Relaxed structures from a DFT study of an adlayer of atomic I on Al-terminated γ-TiAl(110)

They can include metastable forms and reference structures, such as a clean host or a free molecule. Learned potentials proposed many of the starting structures, and made any amorphous part.

A slab (Al48ITi36), relaxed in rev-vdW-DF2 with the first 48 atoms held:
85
Lattice="12.1905 0 0 -4.0635 11.2331 0 0 0 25" pbc="T T F"
Al 0 1.404 6
Al 4.064 1.404 6
Al 8.127 1.404 6
Al 0 4.212 6
Al 4.064 4.212 6
Al 8.127 4.212 6
Al 0 7.021 6
Al 4.064 7.021 6
Al 8.127 7.021 6
Al 0 9.829 6
Al 4.064 9.829 6
Al 8.127 9.829 6
Ti 2.032 0 7.404
Ti 6.095 0 7.404
Ti 10.159 0 7.404
Ti 2.032 2.808 7.404
Ti 6.095 2.808 7.404
Ti 10.159 2.808 7.404
Ti -2.032 5.617 7.404
Ti 2.032 5.617 7.404
Ti 6.095 5.617 7.404
Ti -2.032 8.425 7.404
Ti 2.032 8.425 7.404
Ti 6.095 8.425 7.404
Al 0 1.404 8.808
Al 4.064 1.404 8.808
Al 8.127 1.404 8.808
Al 0 4.212 8.808
Al 4.064 4.212 8.808
Al 8.127 4.212 8.808
Al 0 7.021 8.808
Al 4.064 7.021 8.808
Al 8.127 7.021 8.808
Al 0 9.829 8.808
Al 4.064 9.829 8.808
Al 8.127 9.829 8.808
Ti 2.032 0 10.212
Ti 6.095 0 10.212
Ti 10.159 0 10.212
Ti 2.032 2.808 10.212
Ti 6.095 2.808 10.212
Ti 10.159 2.808 10.212
Ti -2.032 5.617 10.212
Ti 2.032 5.617 10.212
Ti 6.095 5.617 10.212
Ti -2.032 8.425 10.212
Ti 2.032 8.425 10.212
Ti 6.095 8.425 10.212
Al 0 1.411 11.622
Al 4.064 1.403 11.634
Al 8.127 1.404 11.634
Al 0.001 4.213 11.637
Al 4.064 4.212 11.635
Al 8.125 4.211 11.636
Al 0.002 7.022 11.635
Al 4.063 7.021 11.635
Al 8.126 7.02 11.638
Al 0.001 9.83 11.634
Al 4.063 9.83 11.634
Al 8.127 9.822 11.622
Ti 2.034 0 13.02
Ti 10.157 -0.001 13.02
Ti 2.027 2.813 13.045
Ti 10.165 2.814 13.048
Ti -2.032 5.616 13.042
Ti 2.037 5.623 13.047
Ti 6.09 5.61 13.048
Ti -2.037 8.419 13.046
Ti 6.1 8.419 13.047
Ti 6.096 0 13.057
Ti 6.095 2.803 13.052
Ti 2.033 8.43 13.051
Al 4.042 1.401 14.37
Al 8.148 1.402 14.372
Al 0 1.45 14.439
Al 0.001 4.228 14.368
Al 4.059 4.21 14.369
Al 8.129 4.208 14.368
Al -0.002 7.026 14.368
Al 4.067 7.022 14.37
Al 8.127 7.005 14.368
Al -0.021 9.831 14.371
Al 4.085 9.832 14.371
Al 8.126 9.783 14.439
I 0.001 0 16.831

A slab (Al48ITi36), relaxed in rev-vdW-DF2 with the first 48 atoms held:
85
Lattice="12.1905 0 0 -4.0635 11.2331 0 0 0 25" pbc="T T F"
Al 0 1.404 6
Al 4.064 1.404 6
Al 8.127 1.404 6
Al 0 4.212 6
Al 4.064 4.212 6
Al 8.127 4.212 6
Al 0 7.021 6
Al 4.064 7.021 6
Al 8.127 7.021 6
Al 0 9.829 6
Al 4.064 9.829 6
Al 8.127 9.829 6
Ti 2.032 0 7.404
Ti 6.095 0 7.404
Ti 10.159 0 7.404
Ti 2.032 2.808 7.404
Ti 6.095 2.808 7.404
Ti 10.159 2.808 7.404
Ti -2.032 5.617 7.404
Ti 2.032 5.617 7.404
Ti 6.095 5.617 7.404
Ti -2.032 8.425 7.404
Ti 2.032 8.425 7.404
Ti 6.095 8.425 7.404
Al 0 1.404 8.808
Al 4.064 1.404 8.808
Al 8.127 1.404 8.808
Al 0 4.212 8.808
Al 4.064 4.212 8.808
Al 8.127 4.212 8.808
Al 0 7.021 8.808
Al 4.064 7.021 8.808
Al 8.127 7.021 8.808
Al 0 9.829 8.808
Al 4.064 9.829 8.808
Al 8.127 9.829 8.808
Ti 2.032 0 10.212
Ti 6.095 0 10.212
Ti 10.159 0 10.212
Ti 2.032 2.808 10.212
Ti 6.095 2.808 10.212
Ti 10.159 2.808 10.212
Ti -2.032 5.617 10.212
Ti 2.032 5.617 10.212
Ti 6.095 5.617 10.212
Ti -2.032 8.425 10.212
Ti 2.032 8.425 10.212
Ti 6.095 8.425 10.212
Al 0.003 1.412 11.62
Al 4.063 1.402 11.637
Al 8.124 1.393 11.636
Al 0.005 4.231 11.628
Al 4.064 4.212 11.64
Al 8.122 4.194 11.628
Al 0.003 7.032 11.636
Al 4.064 7.023 11.637
Al 8.124 7.013 11.62
Al 8.127 9.829 11.626
Al 0.011 9.829 11.66
Al 4.053 9.828 11.659
Ti 2.013 0.025 13.038
Ti 10.182 0.019 13.04
Ti 2.006 2.838 13.03
Ti 10.187 2.816 13.019
Ti 6.12 5.587 13.03
Ti 10.13 5.609 13.019
Ti -2.055 8.406 13.04
Ti 6.114 8.4 13.038
Ti 6.092 2.76 13.061
Ti 2.036 5.665 13.062
Ti 2.037 8.432 13.155
Ti 2.027 11.226 13.155
Al 8.127 9.829 14.35
Al 0.004 1.423 14.357
Al 3.986 1.442 14.357
Al 8.2 1.431 14.354
Al -0.01 4.236 14.354
Al 4.064 4.212 14.354
Al 8.136 4.189 14.354
Al -0.073 6.994 14.353
Al 4.141 6.983 14.358
Al 8.123 7.001 14.357
Al -0.268 9.83 14.414
Al 4.33 9.828 14.412
I 2.029 9.828 16.034

A slab (Al48ITi36), relaxed in rev-vdW-DF2 with the first 48 atoms held:
85
Lattice="12.1905 0 0 -4.0635 11.2331 0 0 0 25" pbc="T T F"
Al 0 1.404 6
Al 4.064 1.404 6
Al 8.127 1.404 6
Al 0 4.212 6
Al 4.064 4.212 6
Al 8.127 4.212 6
Al 0 7.021 6
Al 4.064 7.021 6
Al 8.127 7.021 6
Al 0 9.829 6
Al 4.064 9.829 6
Al 8.127 9.829 6
Ti 2.032 0 7.404
Ti 6.095 0 7.404
Ti 10.159 0 7.404
Ti 2.032 2.808 7.404
Ti 6.095 2.808 7.404
Ti 10.159 2.808 7.404
Ti -2.032 5.617 7.404
Ti 2.032 5.617 7.404
Ti 6.095 5.617 7.404
Ti -2.032 8.425 7.404
Ti 2.032 8.425 7.404
Ti 6.095 8.425 7.404
Al 0 1.404 8.808
Al 4.064 1.404 8.808
Al 8.127 1.404 8.808
Al 0 4.212 8.808
Al 4.064 4.212 8.808
Al 8.127 4.212 8.808
Al 0 7.021 8.808
Al 4.064 7.021 8.808
Al 8.127 7.021 8.808
Al 0 9.829 8.808
Al 4.064 9.829 8.808
Al 8.127 9.829 8.808
Ti 2.032 0 10.212
Ti 6.095 0 10.212
Ti 10.159 0 10.212
Ti 2.032 2.808 10.212
Ti 6.095 2.808 10.212
Ti 10.159 2.808 10.212
Ti -2.032 5.617 10.212
Ti 2.032 5.617 10.212
Ti 6.095 5.617 10.212
Ti -2.032 8.425 10.212
Ti 2.032 8.425 10.212
Ti 6.095 8.425 10.212
Al -0.001 1.392 11.624
Al 4.062 1.411 11.64
Al 8.129 1.41 11.64
Al 0 4.212 11.628
Al 4.057 4.212 11.644
Al 8.133 4.213 11.644
Al 0.001 7.033 11.625
Al 4.061 7.015 11.64
Al 8.128 7.014 11.64
Al 0.002 9.836 11.636
Al 4.064 9.829 11.636
Al 8.125 9.822 11.636
Ti 1.996 2.806 13.045
Ti 10.194 2.806 13.045
Ti -1.995 5.619 13.046
Ti 1.997 5.619 13.046
Ti -2.029 8.426 13.043
Ti 2.035 8.431 13.045
Ti -2.034 11.232 13.043
Ti 6.093 11.227 13.045
Ti 6.1 0.013 13.054
Ti 6.096 2.818 13.07
Ti 6.095 5.607 13.07
Ti 6.09 8.412 13.054
Al -0.002 1.376 14.364
Al 4.046 1.413 14.372
Al 8.146 1.414 14.373
Al 4.014 4.211 14.382
Al 8.176 4.213 14.382
Al 0.002 7.048 14.363
Al 4.045 7.011 14.373
Al 8.144 7.012 14.372
Al 0.002 9.839 14.367
Al 4.064 9.829 14.372
Al 8.126 9.819 14.367
Al 0 4.213 14.596
I 0 4.16 17.193

A slab (Al48I3Ti36), relaxed in rev-vdW-DF2 with the first 48 atoms held:
87
Lattice="12.1905 0 0 -4.0635 11.2331 0 0 0 25" pbc="T T F"
Al 0 1.404 6
Al 4.064 1.404 6
Al 8.127 1.404 6
Al 0 4.212 6
Al 4.064 4.212 6
Al 8.127 4.212 6
Al 0 7.021 6
Al 4.064 7.021 6
Al 8.127 7.021 6
Al 0 9.829 6
Al 4.064 9.829 6
Al 8.127 9.829 6
Ti 2.032 0 7.404
Ti 6.095 0 7.404
Ti 10.159 0 7.404
Ti 2.032 2.808 7.404
Ti 6.095 2.808 7.404
Ti 10.159 2.808 7.404
Ti -2.032 5.617 7.404
Ti 2.032 5.617 7.404
Ti 6.095 5.617 7.404
Ti -2.032 8.425 7.404
Ti 2.032 8.425 7.404
Ti 6.095 8.425 7.404
Al 0 1.404 8.808
Al 4.064 1.404 8.808
Al 8.127 1.404 8.808
Al 0 4.212 8.808
Al 4.064 4.212 8.808
Al 8.127 4.212 8.808
Al 0 7.021 8.808
Al 4.064 7.021 8.808
Al 8.127 7.021 8.808
Al 0 9.829 8.808
Al 4.064 9.829 8.808
Al 8.127 9.829 8.808
Ti 2.032 0 10.212
Ti 6.095 0 10.212
Ti 10.159 0 10.212
Ti 2.032 2.808 10.212
Ti 6.095 2.808 10.212
Ti 10.159 2.808 10.212
Ti -2.032 5.617 10.212
Ti 2.032 5.617 10.212
Ti 6.095 5.617 10.212
Ti -2.032 8.425 10.212
Ti 2.032 8.425 10.212
Ti 6.095 8.425 10.212
Al 0.002 1.4 11.621
Al 4.064 1.405 11.629
Al 8.124 1.397 11.62
Al 0.003 4.22 11.62
Al 4.063 4.212 11.629
Al 8.124 4.217 11.621
Al 0.002 7.02 11.634
Al 4.062 7.02 11.63
Al 8.126 7.012 11.623
Al 0.002 9.83 11.631
Al 4.062 9.829 11.634
Al 8.128 9.837 11.623
Ti 2.023 0.004 13.038
Ti 2.047 2.816 13.025
Ti 6.08 2.8 13.025
Ti 10.159 2.808 12.992
Ti 2.03 5.624 13.048
Ti 6.103 5.613 13.038
Ti 10.151 5.621 13.043
Ti -2.025 8.43 13.012
Ti 6.088 8.419 13.012
Ti 2.033 11.226 13.048
Ti 6.103 11.228 13.043
Ti 2.032 8.425 13.054
Al -0.029 1.375 14.435
Al 4.058 1.405 14.37
Al 8.159 1.351 14.438
Al 4.069 4.211 14.37
Al 8.156 4.242 14.435
Al -0.032 4.266 14.439
Al -0.024 7.038 14.368
Al 4.085 7.016 14.369
Al 8.127 6.99 14.433
Al -0.021 9.834 14.368
Al 4.088 9.812 14.368
Al 8.127 9.859 14.433
I 0.123 2.817 16.808
I 8.004 2.8 16.808
I 8.127 8.426 16.826

A slab (Al48I3Ti36), relaxed in rev-vdW-DF2 with the first 48 atoms held:
87
Lattice="12.1905 0 0 -4.0635 11.2331 0 0 0 25" pbc="T T F"
Al 0 1.404 6
Al 4.064 1.404 6
Al 8.127 1.404 6
Al 0 4.212 6
Al 4.064 4.212 6
Al 8.127 4.212 6
Al 0 7.021 6
Al 4.064 7.021 6
Al 8.127 7.021 6
Al 0 9.829 6
Al 4.064 9.829 6
Al 8.127 9.829 6
Ti 2.032 0 7.404
Ti 6.095 0 7.404
Ti 10.159 0 7.404
Ti 2.032 2.808 7.404
Ti 6.095 2.808 7.404
Ti 10.159 2.808 7.404
Ti -2.032 5.617 7.404
Ti 2.032 5.617 7.404
Ti 6.095 5.617 7.404
Ti -2.032 8.425 7.404
Ti 2.032 8.425 7.404
Ti 6.095 8.425 7.404
Al 0 1.404 8.808
Al 4.064 1.404 8.808
Al 8.127 1.404 8.808
Al 0 4.212 8.808
Al 4.064 4.212 8.808
Al 8.127 4.212 8.808
Al 0 7.021 8.808
Al 4.064 7.021 8.808
Al 8.127 7.021 8.808
Al 0 9.829 8.808
Al 4.064 9.829 8.808
Al 8.127 9.829 8.808
Ti 2.032 0 10.212
Ti 6.095 0 10.212
Ti 10.159 0 10.212
Ti 2.032 2.808 10.212
Ti 6.095 2.808 10.212
Ti 10.159 2.808 10.212
Ti -2.032 5.617 10.212
Ti 2.032 5.617 10.212
Ti 6.095 5.617 10.212
Ti -2.032 8.425 10.212
Ti 2.032 8.425 10.212
Ti 6.095 8.425 10.212
Al -0.001 1.397 11.62
Al 4.065 1.409 11.63
Al 8.126 1.397 11.62
Al -0.001 4.216 11.621
Al 4.066 4.213 11.629
Al 8.126 4.219 11.62
Al 0.001 7.011 11.621
Al 4.063 7.02 11.631
Al 8.126 7.021 11.635
Al 0.001 9.837 11.618
Al 4.062 9.829 11.634
Al 8.128 9.829 11.636
Ti 2.037 0.003 13.038
Ti 6.092 0.005 13.036
Ti 2.041 2.81 13.021
Ti 6.091 2.817 13.025
Ti 10.152 2.8 12.997
Ti -2.022 5.622 13.043
Ti 2.021 5.611 13.037
Ti 6.098 5.626 13.049
Ti -2.023 8.428 13.012
Ti 2.03 8.424 13.012
Ti 6.088 8.42 13.052
Ti 6.093 11.214 13.056
Al -0.022 1.348 14.439
Al 4.066 1.422 14.367
Al 8.147 1.352 14.438
Al -0.029 4.242 14.433
Al 4.06 4.216 14.368
Al 8.164 4.265 14.437
Al -0.001 6.992 14.434
Al 4.036 7.015 14.368
Al 8.152 7.036 14.365
Al 4.035 9.812 14.368
Al 8.154 9.814 14.367
Al 0.004 9.883 14.44
I 0.122 2.801 16.807
I 8.006 2.811 16.803
I 0.012 8.434 16.825

A slab (Al48I5Ti36), relaxed in rev-vdW-DF2 with the first 48 atoms held:
89
Lattice="12.1905 0 0 -4.0635 11.2331 0 0 0 25" pbc="T T F"
Al 0 1.404 6
Al 4.064 1.404 6
Al 8.127 1.404 6
Al 0 4.212 6
Al 4.064 4.212 6
Al 8.127 4.212 6
Al 0 7.021 6
Al 4.064 7.021 6
Al 8.127 7.021 6
Al 0 9.829 6
Al 4.064 9.829 6
Al 8.127 9.829 6
Ti 2.032 0 7.404
Ti 6.095 0 7.404
Ti 10.159 0 7.404
Ti 2.032 2.808 7.404
Ti 6.095 2.808 7.404
Ti 10.159 2.808 7.404
Ti -2.032 5.617 7.404
Ti 2.032 5.617 7.404
Ti 6.095 5.617 7.404
Ti -2.032 8.425 7.404
Ti 2.032 8.425 7.404
Ti 6.095 8.425 7.404
Al 0 1.404 8.808
Al 4.064 1.404 8.808
Al 8.127 1.404 8.808
Al 0 4.212 8.808
Al 4.064 4.212 8.808
Al 8.127 4.212 8.808
Al 0 7.021 8.808
Al 4.064 7.021 8.808
Al 8.127 7.021 8.808
Al 0 9.829 8.808
Al 4.064 9.829 8.808
Al 8.127 9.829 8.808
Ti 2.032 0 10.212
Ti 6.095 0 10.212
Ti 10.159 0 10.212
Ti 2.032 2.808 10.212
Ti 6.095 2.808 10.212
Ti 10.159 2.808 10.212
Ti -2.032 5.617 10.212
Ti 2.032 5.617 10.212
Ti 6.095 5.617 10.212
Ti -2.032 8.425 10.212
Ti 2.032 8.425 10.212
Ti 6.095 8.425 10.212
Al -0.001 1.412 11.615
Al 4.063 1.397 11.621
Al 8.128 1.397 11.62
Al 0.001 4.213 11.63
Al 4.063 4.217 11.623
Al 8.127 4.217 11.619
Al 0 7.016 11.619
Al 4.064 7.016 11.623
Al 8.126 7.02 11.63
Al -0.002 9.836 11.619
Al 4.064 9.836 11.621
Al 8.128 9.822 11.615
Ti 2.034 0.001 13.003
Ti 10.156 -0.001 13.004
Ti 2.013 2.809 13.018
Ti 6.1 2.805 13
Ti 10.173 2.816 13.017
Ti -2.031 5.617 13.034
Ti 2.045 5.614 13.039
Ti 6.082 5.619 13.04
Ti -2.046 8.417 13.017
Ti 2.026 8.428 13
Ti 6.114 8.424 13.018
Ti 6.095 0 13.055
Al -0.002 1.436 14.442
Al 4.063 1.37 14.433
Al 8.125 1.374 14.434
Al 0.002 4.208 14.364
Al 4.088 4.239 14.44
Al 8.098 4.258 14.438
Al 0.028 6.976 14.439
Al 4.039 6.994 14.44
Al 8.126 7.026 14.364
Al 8.131 9.798 14.442
Al 0.001 9.859 14.434
Al 4.063 9.863 14.433
I 0.005 0 16.831
I 3.926 2.804 16.812
I 8.283 2.819 16.806
I -0.139 8.415 16.808
I 4.217 8.43 16.811

A slab (Al48I5Ti36), relaxed in rev-vdW-DF2 with the first 48 atoms held:
89
Lattice="12.1905 0 0 -4.0635 11.2331 0 0 0 25" pbc="T T F"
Al 0 1.404 6
Al 4.064 1.404 6
Al 8.127 1.404 6
Al 0 4.212 6
Al 4.064 4.212 6
Al 8.127 4.212 6
Al 0 7.021 6
Al 4.064 7.021 6
Al 8.127 7.021 6
Al 0 9.829 6
Al 4.064 9.829 6
Al 8.127 9.829 6
Ti 2.032 0 7.404
Ti 6.095 0 7.404
Ti 10.159 0 7.404
Ti 2.032 2.808 7.404
Ti 6.095 2.808 7.404
Ti 10.159 2.808 7.404
Ti -2.032 5.617 7.404
Ti 2.032 5.617 7.404
Ti 6.095 5.617 7.404
Ti -2.032 8.425 7.404
Ti 2.032 8.425 7.404
Ti 6.095 8.425 7.404
Al 0 1.404 8.808
Al 4.064 1.404 8.808
Al 8.127 1.404 8.808
Al 0 4.212 8.808
Al 4.064 4.212 8.808
Al 8.127 4.212 8.808
Al 0 7.021 8.808
Al 4.064 7.021 8.808
Al 8.127 7.021 8.808
Al 0 9.829 8.808
Al 4.064 9.829 8.808
Al 8.127 9.829 8.808
Ti 2.032 0 10.212
Ti 6.095 0 10.212
Ti 10.159 0 10.212
Ti 2.032 2.808 10.212
Ti 6.095 2.808 10.212
Ti 10.159 2.808 10.212
Ti -2.032 5.617 10.212
Ti 2.032 5.617 10.212
Ti 6.095 5.617 10.212
Ti -2.032 8.425 10.212
Ti 2.032 8.425 10.212
Ti 6.095 8.425 10.212
Al -0.004 1.413 11.616
Al 4.062 1.385 11.605
Al 8.13 1.413 11.633
Al 4.064 4.22 11.612
Al -0.006 7.005 11.621
Al 4.07 7.028 11.604
Al 8.124 7.016 11.631
Al -0.005 9.817 11.61
Al 8.125 9.819 11.62
Al 4.071 9.857 11.613
Al -0.007 4.215 11.661
Al 8.133 4.212 11.657
Ti 10.162 0.059 13.039
Ti 2.041 2.779 12.985
Ti 6.073 2.784 13.008
Ti 2.076 5.645 13.03
Ti 6.053 5.64 13.027
Ti -2.058 8.361 13.029
Ti 2.053 8.444 12.974
Ti 6.098 8.457 13.001
Ti -2.005 11.197 12.976
Ti 1.995 11.228 13.038
Ti 10.169 2.825 13.149
Ti 10.156 5.598 13.145
Al 0.126 1.397 14.426
Al 4.021 1.356 14.421
Al 8.053 1.395 14.356
Al 0.347 4.21 14.431
Al 4.052 4.238 14.426
Al 7.824 4.216 14.414
Al 0.113 7.01 14.418
Al 4.044 7.019 14.429
Al 8.044 7.046 14.354
Al 0.002 9.835 14.422
Al 8.143 9.797 14.426
Al 4.05 9.899 14.427
I 10.204 4.225 15.95
I 12.175 0.034 16.833
I 4.013 2.831 16.818
I -0.156 8.382 16.812
I 4.199 8.45 16.799

A slab (Al48I5Ti36), relaxed in rev-vdW-DF2 with the first 48 atoms held:
89
Lattice="12.1905 0 0 -4.0635 11.2331 0 0 0 25" pbc="T T F"
Al 0 1.404 6
Al 4.064 1.404 6
Al 8.127 1.404 6
Al 0 4.212 6
Al 4.064 4.212 6
Al 8.127 4.212 6
Al 0 7.021 6
Al 4.064 7.021 6
Al 8.127 7.021 6
Al 0 9.829 6
Al 4.064 9.829 6
Al 8.127 9.829 6
Ti 2.032 0 7.404
Ti 6.095 0 7.404
Ti 10.159 0 7.404
Ti 2.032 2.808 7.404
Ti 6.095 2.808 7.404
Ti 10.159 2.808 7.404
Ti -2.032 5.617 7.404
Ti 2.032 5.617 7.404
Ti 6.095 5.617 7.404
Ti -2.032 8.425 7.404
Ti 2.032 8.425 7.404
Ti 6.095 8.425 7.404
Al 0 1.404 8.808
Al 4.064 1.404 8.808
Al 8.127 1.404 8.808
Al 0 4.212 8.808
Al 4.064 4.212 8.808
Al 8.127 4.212 8.808
Al 0 7.021 8.808
Al 4.064 7.021 8.808
Al 8.127 7.021 8.808
Al 0 9.829 8.808
Al 4.064 9.829 8.808
Al 8.127 9.829 8.808
Ti 2.032 0 10.212
Ti 6.095 0 10.212
Ti 10.159 0 10.212
Ti 2.032 2.808 10.212
Ti 6.095 2.808 10.212
Ti 10.159 2.808 10.212
Ti -2.032 5.617 10.212
Ti 2.032 5.617 10.212
Ti 6.095 5.617 10.212
Ti -2.032 8.425 10.212
Ti 2.032 8.425 10.212
Ti 6.095 8.425 10.212
Al -0.001 1.411 11.617
Al 4.064 1.398 11.621
Al 8.127 1.401 11.621
Al 0.001 4.205 11.617
Al 4.064 4.216 11.621
Al 8.127 4.218 11.621
Al -0.001 7.028 11.62
Al 4.064 7.013 11.623
Al 8.127 7.018 11.634
Al 0 9.832 11.634
Al 4.063 9.836 11.623
Al 8.128 9.821 11.62
Ti 10.146 -0.001 12.998
Ti 2.005 2.8 13.007
Ti 6.095 2.808 13.01
Ti 10.185 2.817 13.008
Ti -2.031 5.624 13.019
Ti 2.045 5.617 12.997
Ti 2.022 8.433 13.012
Ti 6.105 8.417 13.014
Ti -2.032 11.226 13.019
Ti 6.112 0.003 13.057
Ti 6.078 5.614 13.057
Ti -2.031 8.425 13.05
Al -0.012 1.429 14.433
Al 4.064 1.36 14.443
Al 8.141 1.38 14.441
Al 0.013 4.187 14.433
Al 4.049 4.237 14.441
Al 8.127 4.257 14.443
Al 4.034 6.991 14.437
Al 8.124 7.02 14.369
Al 0.03 7.059 14.446
Al 0.003 9.83 14.369
Al 8.099 9.791 14.446
Al 4.09 9.859 14.437
I 3.91 2.793 16.814
I 8.28 2.824 16.813
I 0.012 5.627 16.827
I 4.069 8.425 16.823
I 8.117 11.224 16.827

A slab (Al48I5Ti36), relaxed in rev-vdW-DF2 with the first 48 atoms held:
89
Lattice="12.1905 0 0 -4.0635 11.2331 0 0 0 25" pbc="T T F"
Al 0 1.404 6
Al 4.064 1.404 6
Al 8.127 1.404 6
Al 0 4.212 6
Al 4.064 4.212 6
Al 8.127 4.212 6
Al 0 7.021 6
Al 4.064 7.021 6
Al 8.127 7.021 6
Al 0 9.829 6
Al 4.064 9.829 6
Al 8.127 9.829 6
Ti 2.032 0 7.404
Ti 6.095 0 7.404
Ti 10.159 0 7.404
Ti 2.032 2.808 7.404
Ti 6.095 2.808 7.404
Ti 10.159 2.808 7.404
Ti -2.032 5.617 7.404
Ti 2.032 5.617 7.404
Ti 6.095 5.617 7.404
Ti -2.032 8.425 7.404
Ti 2.032 8.425 7.404
Ti 6.095 8.425 7.404
Al 0 1.404 8.808
Al 4.064 1.404 8.808
Al 8.127 1.404 8.808
Al 0 4.212 8.808
Al 4.064 4.212 8.808
Al 8.127 4.212 8.808
Al 0 7.021 8.808
Al 4.064 7.021 8.808
Al 8.127 7.021 8.808
Al 0 9.829 8.808
Al 4.064 9.829 8.808
Al 8.127 9.829 8.808
Ti 2.032 0 10.212
Ti 6.095 0 10.212
Ti 10.159 0 10.212
Ti 2.032 2.808 10.212
Ti 6.095 2.808 10.212
Ti 10.159 2.808 10.212
Ti -2.032 5.617 10.212
Ti 2.032 5.617 10.212
Ti 6.095 5.617 10.212
Ti -2.032 8.425 10.212
Ti 2.032 8.425 10.212
Ti 6.095 8.425 10.212
Al 0.001 1.422 11.597
Al 4.068 1.399 11.619
Al 8.122 1.387 11.618
Al 0.006 4.224 11.607
Al 4.065 4.218 11.629
Al 8.118 4.197 11.613
Al 0.005 7.039 11.62
Al 4.064 7.021 11.638
Al 8.122 7.004 11.617
Al 8.126 9.821 11.61
Al 0.006 9.833 11.663
Al 4.059 9.825 11.661
Ti 2.013 0.034 12.991
Ti 10.174 0.013 12.997
Ti 1.981 2.84 12.986
Ti 6.099 2.751 13.039
Ti 10.204 2.816 12.977
Ti 10.131 5.605 12.979
Ti 2.042 5.68 13.029
Ti -2.061 8.398 13.021
Ti 6.134 8.386 13.028
Ti 6.117 5.582 13.051
Ti 2.024 8.444 13.15
Ti 2.038 11.22 13.158
Al 3.956 1.409 14.424
Al 8.236 1.393 14.433
Al 0.002 1.451 14.418
Al -0.018 4.207 14.417
Al 4.045 4.245 14.431
Al 8.162 4.217 14.434
Al -0.098 7.028 14.426
Al 4.122 6.995 14.354
Al 8.151 6.991 14.357
Al -0.351 9.837 14.439
Al 4.384 9.816 14.421
Al 8.135 9.791 14.429
I 1.999 9.866 15.941
I 3.907 2.781 16.822
I 8.284 2.776 16.833
I 0.018 5.661 16.834
I 8.138 11.198 16.814

A slab (Al48I6Ti36), relaxed in rev-vdW-DF2 with the first 48 atoms held:
90
Lattice="12.1905 0 0 -4.0635 11.2331 0 0 0 25" pbc="T T F"
Al 0 1.404 6
Al 4.064 1.404 6
Al 8.127 1.404 6
Al 0 4.212 6
Al 4.064 4.212 6
Al 8.127 4.212 6
Al 0 7.021 6
Al 4.064 7.021 6
Al 8.127 7.021 6
Al 0 9.829 6
Al 4.064 9.829 6
Al 8.127 9.829 6
Ti 2.032 0 7.404
Ti 6.095 0 7.404
Ti 10.159 0 7.404
Ti 2.032 2.808 7.404
Ti 6.095 2.808 7.404
Ti 10.159 2.808 7.404
Ti -2.032 5.617 7.404
Ti 2.032 5.617 7.404
Ti 6.095 5.617 7.404
Ti -2.032 8.425 7.404
Ti 2.032 8.425 7.404
Ti 6.095 8.425 7.404
Al 0 1.404 8.808
Al 4.064 1.404 8.808
Al 8.127 1.404 8.808
Al 0 4.212 8.808
Al 4.064 4.212 8.808
Al 8.127 4.212 8.808
Al 0 7.021 8.808
Al 4.064 7.021 8.808
Al 8.127 7.021 8.808
Al 0 9.829 8.808
Al 4.064 9.829 8.808
Al 8.127 9.829 8.808
Ti 2.032 0 10.212
Ti 6.095 0 10.212
Ti 10.159 0 10.212
Ti 2.032 2.808 10.212
Ti 6.095 2.808 10.212
Ti 10.159 2.808 10.212
Ti -2.032 5.617 10.212
Ti 2.032 5.617 10.212
Ti 6.095 5.617 10.212
Ti -2.032 8.425 10.212
Ti 2.032 8.425 10.212
Ti 6.095 8.425 10.212
Al 0.004 1.426 11.609
Al 8.117 1.386 11.645
Al 0.01 4.23 11.646
Al 8.123 4.191 11.609
Al 0.01 7.032 11.614
Al 4.057 7.004 11.628
Al 8.124 7.02 11.588
Al 0.006 9.845 11.627
Al 4.053 9.818 11.614
Al 8.131 9.83 11.588
Al 4.073 1.412 11.651
Al 4.054 4.205 11.65
Ti 2.007 0.04 13.011
Ti 10.159 2.808 13.012
Ti 6.121 5.576 13.011
Ti -2.034 5.658 12.968
Ti -2.102 8.446 12.961
Ti 6.166 8.403 12.961
Ti 6.097 11.192 12.968
Ti 2.031 8.425 13.054
Ti 6.155 2.758 13.155
Ti 1.972 2.859 13.155
Ti 2.019 5.631 13.157
Ti 2.044 11.218 13.156
Al 4.24 4.234 14.35
Al -0.101 1.405 14.426
Al 3.886 1.383 14.351
Al 8.456 1.372 14.428
Al -0.33 4.244 14.428
Al 8.228 4.211 14.427
Al 4.176 7.014 14.411
Al 8.146 7.045 14.411
Al -0.126 7.05 14.411
Al -0.112 9.836 14.41
Al 4.189 9.8 14.41
Al 8.108 9.805 14.412
I 6.185 1.304 16.02
I 1.939 4.317 16.02
I -0.015 0.064 16.835
I 8.145 5.558 16.835
I -0.15 8.437 16.826
I 4.214 8.417 16.826
